Relaxed structures from a DFT study of interstitial H at the Si core of the Frank partial of vacancy type in SiC (P63mc)

They can include metastable forms and reference structures, such as a clean host or a free molecule. Learned potentials proposed many of the starting structures, and made any amorphous part.

The defect in the dipole's cell (C360HSi360, charge -2, net moment 1 μB), relaxed in r2SCAN:
721
Lattice="15.9459 -19.0004 0.0069 16.0182 19.0004 0.1043 0 0 12.3107" pbc="T T T"
Si 21.268 -10.882 0.048
C 15.939 -9.072 0.035
Si 14.18 -8.365 0.029
Si 19.476 -8.431 0.049
C 14.197 -6.486 0.049
C 21.255 -8.996 0.055
Si 24.801 -8.033 0.072
C 19.483 -6.546 0.065
C 24.803 -6.166 0.073
Si 15.984 -5.927 0.062
Si 21.239 -5.859 0.07
C 16.03 -4.058 0.089
C 21.253 -3.999 0.081
C 10.709 -3.708 0.064
Si 17.796 -3.434 0.088
Si 12.549 -3.336 0.093
Si 22.994 -3.305 0.077
C 17.867 -1.565 0.107
C 23.152 -1.423 0.079
Si 16.131 -0.933 0.126
Si 21.354 -0.895 0.096
C 16.106 0.931 0.14
C 21.25 0.921 0.12
Si 19.536 1.542 0.117
C 8.986 2.865 0.118
C 14.287 3.412 0.143
C 19.49 3.419 0.111
Si 10.731 3.748 0.146
Si 21.263 3.961 0.098
Si 16.03 4.056 0.124
C 10.688 5.607 0.112
Si 7.12 5.749 0.069
C 21.281 5.838 0.093
C 16.009 5.931 0.107
Si 12.459 6.378 0.111
Si 17.774 6.568 0.098
C 7.13 7.655 0.068
C 12.47 8.256 0.096
C 17.77 8.462 0.087
Si 10.662 8.687 0.089
Si 15.995 9.078 0.089
C 10.665 10.567 0.074
C 12.687 -1.51 0.167
Si 10.978 -0.869 0.223
Si 14.379 1.551 0.176
C 11.036 0.919 0.279
Si 9.218 1.023 0.391
Si 6.354 0.229 1.23
C 7.999 -3.321 1.412
Si 4.459 -2.308 1.433
C 4.496 -0.358 1.361
C 16.791 -16.753 1.495
C 18.623 -14.2 1.532
C 13.243 -14.034 1.526
Si 15.036 -13.488 1.531
C 9.736 -11.1 1.533
Si 13.29 -10.822 1.548
C 7.947 -8.391 1.513
Si 11.516 -8.149 1.548
C 6.167 -5.678 1.487
Si 7.972 -5.228 1.471
C 2.632 -2.904 1.465
Si 0.793 0.322 1.459
C 6.35 2.285 1.486
Si 2.666 2.877 1.486
Si 20.409 -13.517 1.555
C 15.048 -11.567 1.553
C 20.405 -11.587 1.579
Si 18.611 -10.994 1.568
C 18.601 -9.095 1.583
C 13.269 -8.928 1.562
C 23.927 -8.746 1.608
Si 16.832 -8.454 1.579
Si 22.121 -8.301 1.598
C 16.845 -6.566 1.599
C 22.119 -6.436 1.608
C 11.521 -6.265 1.561
Si 18.613 -5.932 1.606
Si 13.341 -5.831 1.59
Si 23.868 -5.701 1.611
C 18.646 -4.063 1.624
C 13.397 -3.982 1.628
C 23.844 -3.888 1.616
Si 15.183 -3.416 1.632
Si 20.399 -3.398 1.622
Si 9.818 -3.012 1.607
Si 25.489 -2.952 1.614
C 29.117 -2.933 1.607
C 20.485 -1.544 1.635
Si 24.222 -1.066 1.609
Si 18.729 -0.934 1.644
C 30.909 -0.306 1.591
C 25.332 0.447 1.565
Si 27.21 0.523 1.595
C 18.657 0.927 1.648
C 27.383 2.524 1.616
Si 29.193 3.025 1.614
Si 8.037 3.309 1.632
C 22.102 3.349 1.64
Si 23.889 3.782 1.618
Si 18.64 4.052 1.644
C 8.031 5.22 1.619
C 23.94 5.641 1.625
C 18.64 5.931 1.637
Si 25.759 5.995 1.628
Si 9.778 6.101 1.644
Si 15.127 6.537 1.645
Si 20.421 6.498 1.627
C 9.8 7.984 1.63
Si 7.985 8.379 1.609
C 15.124 8.424 1.631
C 20.42 8.386 1.622
Si 23.997 8.713 1.625
Si 13.331 8.945 1.631
Si 18.66 9.072 1.623
C 13.321 10.844 1.617
C 18.644 10.973 1.612
Si 11.512 11.308 1.612
Si 22.205 11.409 1.61
Si 16.861 11.632 1.613
C 11.498 13.221 1.606
C 16.845 13.554 1.601
Si 13.219 14.095 1.605
Si 18.641 14.171 1.591
Si 14.976 16.757 1.59
C 15.272 -1.552 1.667
Si 13.548 -0.914 1.702
C 13.557 0.928 1.728
Si 22.229 1.476 1.66
Si 16.939 1.562 1.671
C 11.675 3.323 1.695
C 16.887 3.44 1.662
Si 13.407 3.991 1.679
C 13.371 5.843 1.653
C 9.948 -1.18 1.792
Si 11.822 1.508 1.791
C 8.762 -0.071 2.041
C 7.283 -0.563 2.612
Si 7.181 -2.514 2.907
Si 3.567 0.304 2.936
C 14.052 -16.692 3.045
Si 15.877 -16.1 3.041
C 8.834 -5.953 3.027
Si 5.315 -4.952 3.019
C 5.348 -3.006 2.98
C 1.727 -0.326 2.983
Si 24.511 1.244 3.049
C 3.591 2.237 3.014
Si 5.405 2.908 3.034
C 15.921 -14.172 3.066
Si 17.716 -13.556 3.074
Si 12.385 -13.3 3.068
C 17.722 -11.635 3.1
C 12.389 -11.382 3.084
Si 15.946 -10.968 3.096
Si 21.268 -10.882 3.126
Si 10.638 -10.576 3.076
C 15.939 -9.072 3.112
C 21.255 -8.996 3.132
C 10.603 -8.679 3.081
Si 14.181 -8.365 3.106
Si 19.476 -8.431 3.127
Si 24.801 -8.034 3.149
Si 8.849 -7.855 3.051
C 14.197 -6.486 3.127
C 19.483 -6.545 3.143
Si 15.984 -5.927 3.14
Si 21.239 -5.859 3.147
Si 10.662 -5.574 3.099
C 10.709 -3.708 3.142
Si 28.163 -2.321 3.147
C 28.083 -0.271 3.145
Si 29.966 0.352 3.137
C 5.387 4.872 3.086
Si 7.12 5.749 3.146
C 7.13 7.655 3.146
Si 19.542 11.581 3.149
C 14.151 13.495 3.145
C 19.532 13.504 3.133
Si 15.931 14.188 3.139
C 15.91 16.116 3.127
Si 17.73 16.75 3.108
C 24.803 -6.167 3.15
Si 26.522 -5.252 3.151
C 16.03 -4.058 3.167
C 21.253 -3.998 3.159
Si 17.796 -3.433 3.166
Si 12.549 -3.336 3.171
Si 22.993 -3.302 3.154
C 26.494 -3.328 3.151
C 17.867 -1.563 3.186
C 12.688 -1.51 3.244
C 23.152 -1.412 3.159
Si 16.13 -0.932 3.205
Si 21.348 -0.901 3.174
C 16.106 0.932 3.22
C 21.2 0.922 3.166
Si 19.491 1.548 3.176
C 8.986 2.865 3.196
C 24.707 3.086 3.158
Si 26.546 3.315 3.159
C 14.287 3.412 3.221
C 19.48 3.424 3.185
Si 10.731 3.748 3.224
Si 21.247 3.982 3.163
Si 16.029 4.057 3.202
C 26.608 5.247 3.167
C 10.689 5.607 3.19
C 21.275 5.847 3.168
C 16.009 5.931 3.185
Si 23.081 6.311 3.164
Si 12.459 6.378 3.189
Si 17.774 6.568 3.176
C 23.08 8.195 3.164
C 12.47 8.256 3.173
C 17.77 8.462 3.165
Si 10.662 8.687 3.167
Si 21.325 8.946 3.16
Si 15.995 9.078 3.167
C 10.666 10.566 3.152
C 21.307 10.841 3.151
C 15.977 10.981 3.154
Si 14.176 11.556 3.154
Si 10.978 -0.869 3.3
Si 14.379 1.551 3.255
C 11.037 0.919 3.357
Si 9.219 1.023 3.469
Si 6.354 0.229 4.307
C 4.496 -0.359 4.438
Si 7.972 -5.228 4.548
C 7.999 -3.321 4.49
C 2.632 -2.904 4.542
Si 4.459 -2.308 4.51
Si 0.793 0.322 4.536
C 16.791 -16.753 4.572
C 18.623 -14.2 4.609
C 13.241 -14.036 4.603
Si 15.035 -13.488 4.609
Si 20.409 -13.517 4.632
C 15.048 -11.568 4.63
C 9.731 -11.106 4.611
Si 18.611 -10.994 4.645
Si 13.289 -10.823 4.626
C 13.269 -8.929 4.639
C 7.947 -8.392 4.59
Si 11.516 -8.149 4.625
C 11.521 -6.265 4.638
C 6.167 -5.678 4.564
C 6.351 2.285 4.563
Si 2.666 2.877 4.563
C 20.405 -11.587 4.656
C 18.601 -9.095 4.66
C 23.927 -8.746 4.686
Si 16.833 -8.454 4.657
Si 22.121 -8.301 4.676
C 16.845 -6.566 4.676
C 22.119 -6.436 4.685
Si 18.613 -5.932 4.683
Si 13.341 -5.831 4.667
Si 23.867 -5.703 4.689
C 18.645 -4.062 4.702
C 13.397 -3.982 4.706
C 23.843 -3.889 4.693
Si 15.183 -3.415 4.71
Si 20.399 -3.398 4.7
Si 9.818 -3.012 4.684
Si 25.492 -2.962 4.692
C 29.116 -2.933 4.684
C 15.272 -1.552 4.746
C 20.483 -1.542 4.713
Si 24.23 -1.083 4.696
Si 18.727 -0.93 4.725
C 30.909 -0.307 4.668
C 25.272 0.475 4.689
Si 27.177 0.533 4.687
C 18.663 0.933 4.738
H 23.318 1.06 4.703
Si 21.931 1.543 4.726
C 27.378 2.523 4.694
Si 29.191 3.023 4.692
Si 8.037 3.309 4.71
C 16.886 3.441 4.742
C 22.07 3.367 4.717
Si 23.879 3.756 4.704
Si 18.639 4.052 4.729
C 8.031 5.219 4.697
C 23.932 5.621 4.704
C 13.371 5.843 4.731
C 18.64 5.931 4.717
Si 25.753 5.988 4.708
Si 9.779 6.1 4.721
Si 15.127 6.537 4.723
Si 20.42 6.498 4.71
C 9.8 7.984 4.707
Si 7.985 8.379 4.687
C 15.124 8.424 4.709
C 20.42 8.386 4.701
Si 23.996 8.713 4.703
Si 13.331 8.945 4.709
Si 18.659 9.072 4.702
C 13.321 10.844 4.695
C 18.644 10.973 4.69
Si 11.512 11.307 4.69
Si 22.205 11.408 4.688
Si 16.861 11.632 4.691
C 11.497 13.22 4.685
C 16.845 13.554 4.679
Si 13.219 14.095 4.683
Si 18.641 14.171 4.669
Si 14.975 16.757 4.667
Si 13.548 -0.914 4.78
C 13.557 0.928 4.807
Si 16.939 1.562 4.755
C 11.675 3.323 4.773
Si 13.407 3.991 4.758
C 9.948 -1.18 4.87
Si 11.822 1.508 4.869
C 8.762 -0.071 5.119
C 7.283 -0.563 5.69
Si 7.181 -2.514 5.984
Si 3.567 0.304 6.013
C 14.052 -16.692 6.122
Si 15.877 -16.1 6.118
C 15.921 -14.171 6.143
Si 12.386 -13.3 6.146
Si 8.849 -7.855 6.129
C 8.834 -5.953 6.105
Si 5.315 -4.952 6.096
C 5.348 -3.006 6.058
C 1.727 -0.326 6.06
C 3.591 2.237 6.092
Si 5.405 2.908 6.112
Si 17.716 -13.556 6.152
C 17.722 -11.635 6.178
C 12.389 -11.382 6.161
Si 15.946 -10.968 6.173
Si 21.268 -10.882 6.203
Si 10.638 -10.576 6.152
C 15.939 -9.072 6.19
C 21.255 -8.996 6.21
C 10.603 -8.679 6.157
Si 14.181 -8.365 6.183
Si 19.476 -8.431 6.205
Si 24.801 -8.034 6.227
C 14.197 -6.486 6.204
C 19.483 -6.545 6.22
C 24.803 -6.167 6.227
Si 15.984 -5.927 6.217
Si 21.239 -5.859 6.225
Si 10.662 -5.574 6.176
Si 26.522 -5.252 6.231
C 16.03 -4.058 6.244
C 21.253 -3.998 6.237
C 10.709 -3.708 6.22
Si 17.796 -3.433 6.244
Si 12.549 -3.336 6.248
Si 22.993 -3.302 6.233
C 26.494 -3.328 6.23
Si 28.163 -2.321 6.224
C 23.153 -1.413 6.236
C 28.084 -0.271 6.22
Si 29.966 0.352 6.211
C 24.709 3.086 6.243
Si 26.547 3.315 6.237
C 5.387 4.872 6.163
C 26.609 5.248 6.245
Si 7.12 5.749 6.224
Si 23.081 6.312 6.244
C 7.13 7.655 6.223
C 23.08 8.195 6.24
C 17.77 8.462 6.243
Si 10.662 8.687 6.244
Si 21.325 8.946 6.239
Si 15.995 9.078 6.245
C 10.666 10.566 6.23
C 21.307 10.841 6.229
C 15.977 10.981 6.232
Si 14.176 11.556 6.232
Si 19.542 11.582 6.227
C 14.151 13.495 6.222
C 19.532 13.504 6.21
Si 15.931 14.189 6.216
C 15.91 16.116 6.204
Si 17.73 16.75 6.185
C 17.867 -1.563 6.264
C 12.688 -1.51 6.322
Si 16.13 -0.932 6.284
Si 21.349 -0.901 6.251
C 16.107 0.932 6.302
C 21.207 0.922 6.29
Si 24.519 1.242 6.333
Si 19.495 1.547 6.294
Si 14.379 1.551 6.334
C 8.986 2.865 6.273
C 14.287 3.412 6.299
C 19.481 3.423 6.271
Si 10.731 3.748 6.302
Si 21.248 3.981 6.273
Si 16.029 4.057 6.282
C 10.689 5.607 6.267
C 21.276 5.847 6.252
C 16.009 5.931 6.264
Si 12.459 6.378 6.267
Si 17.774 6.568 6.256
C 12.47 8.256 6.251
Si 10.978 -0.869 6.378
C 11.037 0.919 6.435
Si 9.219 1.023 6.547
Si 6.354 0.229 7.385
C 4.496 -0.358 7.516
C 16.791 -16.753 7.65
C 6.167 -5.678 7.642
Si 7.972 -5.228 7.626
C 7.999 -3.321 7.567
C 2.632 -2.904 7.62
Si 4.459 -2.308 7.588
Si 0.793 0.322 7.612
C 6.35 2.285 7.641
Si 2.666 2.877 7.64
C 18.623 -14.199 7.687
C 13.244 -14.034 7.681
Si 15.036 -13.487 7.686
Si 20.409 -13.517 7.71
C 15.049 -11.567 7.708
C 20.405 -11.587 7.734
C 9.736 -11.099 7.689
Si 18.611 -10.994 7.723
Si 13.29 -10.822 7.703
C 18.601 -9.095 7.738
C 13.269 -8.928 7.716
Si 16.832 -8.454 7.734
C 7.947 -8.391 7.668
Si 11.516 -8.149 7.702
C 11.521 -6.265 7.715
Si 13.341 -5.831 7.745
C 30.909 -0.306 7.744
Si 18.641 14.171 7.747
Si 14.976 16.757 7.745
C 23.927 -8.745 7.763
Si 22.121 -8.301 7.754
C 16.845 -6.566 7.754
C 22.12 -6.436 7.763
Si 18.613 -5.932 7.761
Si 23.868 -5.701 7.766
C 18.646 -4.063 7.779
C 13.397 -3.982 7.783
C 23.844 -3.887 7.77
Si 15.183 -3.416 7.788
Si 20.4 -3.398 7.779
Si 9.818 -3.012 7.762
Si 25.488 -2.951 7.77
C 29.117 -2.933 7.762
C 15.272 -1.553 7.824
C 20.485 -1.543 7.791
Si 24.223 -1.063 7.782
Si 18.73 -0.934 7.805
C 25.341 0.446 7.814
Si 27.215 0.523 7.778
C 18.66 0.927 7.826
Si 22.239 1.472 7.801
Si 16.94 1.561 7.838
C 27.385 2.525 7.773
Si 29.194 3.026 7.77
Si 8.037 3.309 7.787
C 22.104 3.347 7.794
C 16.887 3.44 7.822
Si 23.89 3.782 7.788
Si 13.407 3.991 7.836
Si 18.641 4.052 7.812
C 8.031 5.22 7.774
C 23.94 5.642 7.782
C 13.371 5.843 7.809
C 18.64 5.931 7.796
Si 25.76 5.995 7.787
Si 9.778 6.101 7.799
Si 15.127 6.537 7.801
Si 20.421 6.498 7.792
C 9.8 7.984 7.785
Si 7.985 8.379 7.765
C 15.124 8.424 7.786
C 20.42 8.386 7.78
Si 23.997 8.713 7.78
Si 13.331 8.945 7.787
Si 18.66 9.072 7.78
C 13.321 10.844 7.773
C 18.644 10.973 7.768
Si 11.512 11.308 7.768
Si 22.205 11.409 7.766
Si 16.861 11.632 7.768
C 11.498 13.221 7.763
C 16.845 13.554 7.756
Si 13.219 14.095 7.761
C 9.948 -1.18 7.947
Si 13.548 -0.914 7.858
C 13.557 0.928 7.886
Si 11.822 1.508 7.947
C 11.675 3.323 7.851
C 8.761 -0.071 8.196
C 7.283 -0.563 8.767
C 5.348 -3.006 9.136
Si 7.181 -2.514 9.062
C 1.727 -0.326 9.137
Si 3.568 0.304 9.091
C 14.055 -16.691 9.2
Si 15.878 -16.099 9.196
C 15.922 -14.171 9.22
Si 17.717 -13.555 9.229
Si 12.389 -13.297 9.224
C 12.392 -11.379 9.239
Si 10.641 -10.573 9.231
C 10.604 -8.677 9.236
Si 8.849 -7.855 9.206
C 8.834 -5.952 9.182
Si 5.315 -4.951 9.174
C 3.591 2.237 9.169
Si 5.405 2.908 9.19
C 5.387 4.872 9.241
C 17.723 -11.635 9.255
Si 15.946 -10.968 9.251
Si 21.268 -10.882 9.281
C 15.939 -9.072 9.267
C 21.255 -8.996 9.287
Si 14.181 -8.365 9.261
Si 19.476 -8.431 9.282
Si 24.801 -8.033 9.305
C 14.197 -6.486 9.282
C 19.483 -6.546 9.298
C 24.803 -6.166 9.305
Si 15.984 -5.927 9.295
Si 21.239 -5.859 9.303
Si 10.662 -5.574 9.254
Si 26.522 -5.248 9.308
C 16.03 -4.058 9.322
C 21.253 -3.999 9.314
C 10.709 -3.708 9.297
Si 17.796 -3.434 9.322
Si 12.549 -3.336 9.326
Si 22.994 -3.305 9.311
C 26.495 -3.324 9.308
Si 28.167 -2.321 9.303
C 17.867 -1.565 9.343
C 23.152 -1.423 9.315
Si 21.355 -0.895 9.33
C 28.105 -0.273 9.304
Si 29.974 0.352 9.293
C 21.251 0.921 9.339
Si 24.454 1.256 9.326
C 24.724 3.102 9.319
Si 26.55 3.318 9.316
C 19.491 3.419 9.344
Si 21.264 3.96 9.337
C 26.615 5.254 9.323
C 10.688 5.607 9.345
Si 7.12 5.749 9.301
C 21.281 5.837 9.327
C 16.009 5.931 9.342
Si 23.082 6.315 9.322
Si 12.459 6.378 9.344
Si 17.774 6.568 9.334
C 7.13 7.655 9.301
C 23.08 8.198 9.319
C 12.47 8.256 9.329
C 17.77 8.462 9.321
Si 10.662 8.687 9.322
Si 21.326 8.947 9.317
Si 15.995 9.078 9.322
C 10.665 10.567 9.308
C 21.307 10.842 9.307
C 15.977 10.981 9.31
Si 14.177 11.556 9.309
Si 19.542 11.582 9.304
C 14.151 13.495 9.3
C 19.531 13.504 9.288
Si 15.931 14.188 9.294
C 15.91 16.116 9.282
Si 17.731 16.75 9.263
C 12.687 -1.51 9.4
Si 16.131 -0.933 9.362
C 16.107 0.931 9.381
Si 19.538 1.542 9.353
Si 14.38 1.551 9.413
C 8.986 2.865 9.351
C 14.287 3.411 9.377
Si 10.731 3.748 9.379
Si 16.03 4.056 9.361
Si 10.978 -0.869 9.456
C 11.036 0.919 9.512
Si 9.218 1.023 9.624
Si 6.354 0.229 10.463
C 7.999 -3.321 10.645
C 4.495 -0.358 10.594
C 16.792 -16.753 10.728
C 7.948 -8.39 10.746
C 6.167 -5.678 10.72
Si 7.972 -5.228 10.704
C 2.632 -2.904 10.698
Si 4.458 -2.308 10.665
Si 0.795 0.322 10.691
C 6.35 2.285 10.718
Si 2.667 2.877 10.718
C 18.623 -14.199 10.764
C 13.244 -14.034 10.759
Si 15.037 -13.487 10.764
Si 20.409 -13.517 10.787
C 15.049 -11.567 10.786
C 20.405 -11.587 10.812
C 9.736 -11.098 10.767
Si 18.611 -10.994 10.8
Si 13.291 -10.821 10.781
C 18.601 -9.095 10.816
C 13.27 -8.927 10.794
C 23.927 -8.745 10.841
Si 16.832 -8.454 10.812
Si 22.121 -8.301 10.831
Si 11.516 -8.148 10.78
C 16.845 -6.566 10.832
C 22.12 -6.436 10.841
C 11.521 -6.265 10.793
Si 18.613 -5.933 10.839
Si 13.341 -5.831 10.823
Si 23.869 -5.701 10.844
C 23.846 -3.889 10.848
Si 9.818 -3.013 10.84
Si 25.488 -2.947 10.847
C 29.119 -2.935 10.84
C 30.915 -0.306 10.823
C 25.313 0.461 10.843
Si 27.199 0.526 10.841
C 27.385 2.524 10.85
Si 29.194 3.024 10.848
Si 7.985 8.379 10.843
C 18.645 10.973 10.846
Si 11.511 11.309 10.846
Si 22.205 11.409 10.844
Si 16.861 11.632 10.846
C 11.498 13.221 10.84
C 16.845 13.554 10.834
Si 13.219 14.095 10.838
Si 18.641 14.171 10.824
Si 14.977 16.756 10.823
C 18.647 -4.063 10.857
C 13.397 -3.982 10.861
Si 15.183 -3.416 10.865
Si 20.401 -3.397 10.856
C 15.272 -1.553 10.901
C 20.487 -1.543 10.868
Si 24.22 -1.06 10.85
Si 13.547 -0.914 10.935
Si 18.734 -0.931 10.88
C 18.677 0.929 10.893
Si 22.224 1.469 10.886
Si 16.952 1.561 10.91
Si 8.037 3.309 10.865
C 11.674 3.323 10.928
C 22.106 3.345 10.872
C 16.891 3.44 10.897
Si 23.893 3.78 10.858
Si 13.407 3.991 10.913
Si 18.647 4.048 10.883
C 8.031 5.22 10.852
C 23.941 5.642 10.859
C 13.37 5.843 10.886
C 18.642 5.929 10.872
Si 25.761 5.996 10.863
Si 9.778 6.101 10.877
Si 15.127 6.537 10.878
Si 20.424 6.493 10.865
C 9.8 7.984 10.863
C 15.124 8.424 10.864
C 20.421 8.384 10.856
Si 23.998 8.714 10.858
Si 13.331 8.946 10.864
Si 18.66 9.071 10.857
C 13.32 10.844 10.85
C 9.948 -1.18 11.025
C 13.555 0.927 10.962
Si 11.821 1.508 11.024
C 8.761 -0.071 11.274
C 7.283 -0.563 11.845
Si 7.181 -2.514 12.14
C 5.348 -3.006 12.213
C 1.727 -0.326 12.217
Si 3.568 0.304 12.169
C 3.591 2.237 12.247
C 14.055 -16.691 12.278
Si 15.878 -16.099 12.274
C 15.922 -14.171 12.299
Si 17.717 -13.555 12.307
Si 12.388 -13.297 12.301
C 17.722 -11.635 12.333
C 12.392 -11.379 12.316
Si 15.946 -10.968 12.329
Si 10.641 -10.573 12.308
C 10.604 -8.678 12.314
Si 8.849 -7.855 12.284
C 8.834 -5.953 12.261
Si 10.662 -5.574 12.332
Si 5.315 -4.951 12.252
Si 5.405 2.908 12.267
C 5.387 4.872 12.319
Si 17.731 16.75 12.341
Si 26.522 -5.248 12.385
C 26.495 -3.324 12.385
Si 28.166 -2.321 12.379
C 28.102 -0.273 12.373
Si 29.973 0.352 12.367
Si 24.453 1.256 12.354
C 24.722 3.101 12.392
Si 26.549 3.317 12.39
C 26.614 5.253 12.401
Si 23.081 6.315 12.397
C 23.08 8.198 12.396
Si 21.326 8.947 12.393
C 21.307 10.842 12.384
C 15.977 10.981 12.388
Si 14.177 11.556 12.387
Si 19.542 11.582 12.382
C 14.151 13.495 12.378
C 19.531 13.504 12.366
Si 15.931 14.188 12.372
C 15.91 16.116 12.361
